Relaxed point defects in HfSiO4 (I41/amd)

Each is one defect in a periodic cell, named by the atoms that it adds and removes. Nearby atoms may have rearranged, and its site needn't be the most stable one. Unless it was free, the lattice is the bulk crystal's, which may come from another functional.

One interstitial Na atom (Hf16NaO64Si16, charge +1), loosely relaxed in r2SCAN:
97
Lattice="6.5819 -6.5819 5.9715 6.5819 6.5819 5.9715 -6.5819 -6.5819 5.9715" pbc="T T T"
Na 1.646 0.192 1.492
O -1.22 -1.697 2.648
O 1.221 -1.603 2.634
Si 0.004 -1.637 3.726
Hf 3.33 1.674 3.734
O 3.304 -2.849 4.143
O 3.296 -0.423 4.111
O 0.039 -2.849 4.804
O -0.025 -0.407 4.791
Hf 0.032 -4.921 5.203
Si 3.29 -1.621 5.221
O 2.075 -4.935 5.637
O 4.481 -4.891 5.605
O -2.024 -4.827 5.568
O 2.073 1.644 5.598
O 4.504 1.658 5.636
O -4.481 -4.988 5.764
O 2.073 -1.622 6.296
O 4.509 -1.616 6.295
Si -3.138 -4.856 6.711
Si 3.289 -4.921 6.719
Hf 0.001 -1.633 6.716
Hf 6.584 -1.62 6.717
Si 3.273 1.653 6.705
Hf 6.47 4.854 6.689
O -0.012 -6.14 7.13
O 6.269 -6.103 7.146
O 0.006 -3.704 7.133
O 6.524 -3.68 7.114
O 6.586 0.432 7.119
O 6.586 2.853 7.118
O -2.977 -6.104 7.781
O 3.303 -6.139 7.796
O -3.232 -3.681 7.813
O 3.286 -3.705 7.795
O 3.275 0.442 7.792
O 3.262 2.869 7.786
Hf -3.178 -8.312 8.237
Hf 3.281 -8.215 8.222
Si 0.003 -4.921 8.208
Si 6.43 -4.855 8.216
Hf 3.29 -1.634 8.211
Si 6.586 1.637 8.203
O -1.177 -8.257 8.63
O 1.234 -8.201 8.621
O -1.218 -1.617 8.632
O 1.219 -1.622 8.631
O 5.359 -1.642 8.628
O 7.795 -1.629 8.621
O 7.772 -4.987 9.164
O -1.189 -4.891 9.321
O 1.216 -4.935 9.289
O 5.364 1.651 9.259
O 7.802 1.651 9.281
O 5.315 -4.827 9.359
Si 0.038 -8.223 9.71
Hf 3.26 -4.922 9.725
Si 0.001 -1.621 9.705
Si 6.58 -1.637 9.702
Hf 9.872 1.642 9.708
Hf 3.302 1.655 9.685
O 3.259 -9.441 10.12
O 3.304 -7.001 10.117
O 9.841 -2.854 10.114
O 3.252 -2.848 10.122
O 3.317 -0.407 10.136
O 9.87 -0.42 10.123
O 0.031 -9.436 10.784
O 0.003 -7.002 10.775
O 6.615 -2.859 10.778
O -0.012 -2.849 10.783
O -0.004 -0.424 10.816
O 6.569 -0.419 10.782
Hf -0.039 -11.49 11.192
Si 3.293 -8.218 11.196
Hf 0.003 -4.94 11.188
Hf 6.569 -4.927 11.215
Si 3.287 -1.637 11.201
Si 9.835 -1.641 11.188
O 2.071 -4.931 11.618
O 4.509 -4.931 11.64
O 2.078 -8.211 12.277
O 4.514 -8.224 12.27
O 4.511 -1.697 12.278
O 11.049 -1.676 12.268
O 2.07 -1.602 12.293
O 8.64 -1.619 12.278
Si 3.288 -4.945 12.696
Hf 6.591 -1.635 12.679
O 6.599 -6.139 13.106
O 6.611 -3.713 13.112
O 3.286 -6.15 13.779
O 3.287 -3.729 13.78
Hf 3.29 -8.202 14.179
Si 6.599 -4.929 14.193
O 5.369 -4.925 15.262
O 7.8 -4.938 15.3

One interstitial Na atom (Hf16NaO64Si16, charge -1), loosely relaxed in r2SCAN:
97
Lattice="6.5819 -6.5819 5.9715 6.5819 6.5819 5.9715 -6.5819 -6.5819 5.9715" pbc="T T T"
O 1.22 -1.634 2.637
O -1.223 -1.702 2.663
Si 0.01 -1.657 3.723
Hf 3.313 1.639 3.724
O 3.296 -0.45 4.132
O 3.29 -2.886 4.153
O 0.034 -2.873 4.8
O -0.016 -0.435 4.797
Hf 0.025 -4.945 5.201
Si 3.281 -1.657 5.22
O 2.064 -4.954 5.648
O 4.469 -4.904 5.594
O -2.032 -4.844 5.556
O 2.068 1.628 5.605
O 4.495 1.634 5.634
O -4.484 -4.992 5.764
O 2.066 -1.659 6.299
O 4.497 -1.645 6.295
Si -3.14 -4.861 6.708
Si 3.289 -4.941 6.713
Hf -0.008 -1.658 6.714
Hf 6.576 -1.647 6.711
Si 3.273 1.631 6.704
Hf 6.462 4.832 6.698
O -0.026 -6.153 7.12
O 6.247 -6.108 7.131
O -0.019 -3.726 7.14
O 6.503 -3.696 7.125
O 6.578 0.398 7.12
O 6.564 2.805 7.122
Na -4.942 -6.437 7.411
O 3.3 -6.153 7.792
O -2.981 -6.097 7.773
O -3.222 -3.683 7.804
O 3.292 -3.726 7.791
O 3.265 0.419 7.786
O 3.271 2.839 7.791
Hf -3.195 -8.314 8.232
Hf 3.287 -8.236 8.205
Si -0.016 -4.95 8.209
Si 6.418 -4.885 8.21
Hf 3.286 -1.656 8.208
Si 6.57 1.599 8.202
O -1.16 -8.253 8.632
O 1.247 -8.218 8.623
O 5.352 -1.657 8.636
O -1.217 -1.626 8.634
O 1.214 -1.644 8.623
O 7.785 -1.647 8.615
O 7.764 -5.022 9.144
O 1.209 -4.962 9.276
O -1.198 -4.925 9.328
O 5.353 1.606 9.262
O 7.785 1.614 9.279
O 5.309 -4.866 9.363
Si 0.046 -8.233 9.706
Hf 3.251 -4.949 9.719
Si 6.577 -1.656 9.702
Si 0.002 -1.64 9.706
Hf 3.29 1.631 9.686
Hf 9.859 1.624 9.7
O 3.253 -9.465 10.117
O 3.291 -7.023 10.123
O 3.244 -2.876 10.109
O 9.813 -2.878 10.107
O 3.293 -0.437 10.136
O 9.845 -0.447 10.121
O 0.031 -9.453 10.774
O 0.016 -7.023 10.784
O -0.02 -2.879 10.762
O 6.606 -2.885 10.766
O 0.009 -0.442 10.807
O 6.57 -0.444 10.781
Hf -0.047 -11.512 11.191
Si 3.283 -8.244 11.192
Hf -0.006 -4.952 11.194
Hf 6.564 -4.95 11.21
Si 3.269 -1.672 11.198
Si 9.807 -1.668 11.186
O 4.502 -4.955 11.632
O 2.07 -4.947 11.615
O 2.073 -8.248 12.277
O 4.507 -8.243 12.259
O 2.057 -1.673 12.281
O 4.501 -1.709 12.258
O 8.61 -1.654 12.273
O 11.013 -1.692 12.26
Si 3.286 -4.962 12.694
Hf 6.569 -1.657 12.691
O 6.593 -6.164 13.1
O 6.589 -3.743 13.112
O 3.274 -6.175 13.765
O 3.301 -3.767 13.787
Hf 3.285 -8.218 14.185
Si 6.583 -4.958 14.189
O 5.364 -4.968 15.262
O 7.79 -4.959 15.286

One interstitial Na atom (Hf16NaO64Si16, atomic moments summing to 0.8 μB), loosely relaxed in r2SCAN:
97
Lattice="6.5819 -6.5819 5.9715 6.5819 6.5819 5.9715 -6.5819 -6.5819 5.9715" pbc="T T T"
O 1.219 -1.629 2.644
O -1.228 -1.688 2.666
Si 0.007 -1.643 3.725
Hf 3.331 1.669 3.728
O 3.294 -0.411 4.13
O 3.305 -2.858 4.161
O 0.033 -2.852 4.811
O -0.017 -0.411 4.795
Hf 0.03 -4.924 5.204
Si 3.29 -1.621 5.22
O 2.07 -4.933 5.642
O 4.478 -4.887 5.599
O -2.027 -4.824 5.564
O 2.071 1.65 5.603
O 4.499 1.653 5.634
O -4.485 -4.983 5.765
O 2.073 -1.623 6.3
O 4.507 -1.614 6.299
Si 3.291 -4.92 6.714
Si -3.141 -4.846 6.711
Hf 0.001 -1.633 6.715
Hf 6.586 -1.619 6.714
Si 3.275 1.653 6.705
Hf 6.481 4.862 6.701
O -0.012 -6.13 7.128
O 6.26 -6.072 7.139
O -0.001 -3.702 7.138
O 6.523 -3.666 7.121
O 6.587 0.419 7.127
O 6.578 2.822 7.114
Na -4.936 -6.418 7.461
O -2.97 -6.072 7.786
O 3.303 -6.131 7.798
O -3.231 -3.665 7.805
O 3.292 -3.703 7.79
O 3.272 0.441 7.791
O 3.267 2.863 7.791
Hf -3.19 -8.304 8.227
Hf 3.294 -8.214 8.207
Si 0 -4.92 8.212
Si 6.432 -4.847 8.215
Hf 3.29 -1.635 8.212
Si 6.583 1.628 8.204
O -1.147 -8.239 8.629
O 1.256 -8.201 8.628
O -1.215 -1.613 8.629
O 1.218 -1.623 8.627
O 5.357 -1.64 8.632
O 7.792 -1.631 8.623
O 7.776 -4.984 9.161
O -1.187 -4.888 9.328
O 1.221 -4.934 9.284
O 5.362 1.64 9.263
O 7.797 1.64 9.287
O 5.318 -4.825 9.363
Si 0.052 -8.218 9.709
Hf 3.261 -4.924 9.723
Si 0.002 -1.62 9.707
Si 6.578 -1.637 9.705
Hf 3.302 1.655 9.689
Hf 9.87 1.655 9.698
O 3.263 -9.444 10.122
O 3.305 -6.999 10.119
O 3.258 -2.852 10.114
O 9.833 -2.852 10.114
O 3.309 -0.41 10.132
O 9.856 -0.417 10.118
O 0.039 -9.435 10.784
O 0.017 -6.999 10.781
O -0.014 -2.858 10.765
O 6.611 -2.862 10.776
O 0 -0.411 10.798
O 6.569 -0.418 10.78
Hf -0.041 -11.494 11.197
Si 3.295 -8.218 11.193
Hf 0.005 -4.927 11.2
Hf 6.569 -4.928 11.21
Si 3.285 -1.643 11.2
Si 9.821 -1.636 11.189
O 2.076 -4.94 11.612
O 4.511 -4.941 11.635
O 2.081 -8.214 12.276
O 4.517 -8.222 12.266
O 4.519 -1.688 12.26
O 11.02 -1.659 12.27
O 2.073 -1.632 12.282
O 8.617 -1.62 12.27
Si 3.29 -4.953 12.695
Hf 6.579 -1.633 12.693
O 6.601 -6.14 13.107
O 6.607 -3.718 13.108
O 3.286 -6.163 13.771
O 3.296 -3.76 13.786
Hf 3.288 -8.2 14.183
Si 6.598 -4.929 14.193
O 5.374 -4.931 15.264
O 7.803 -4.933 15.294
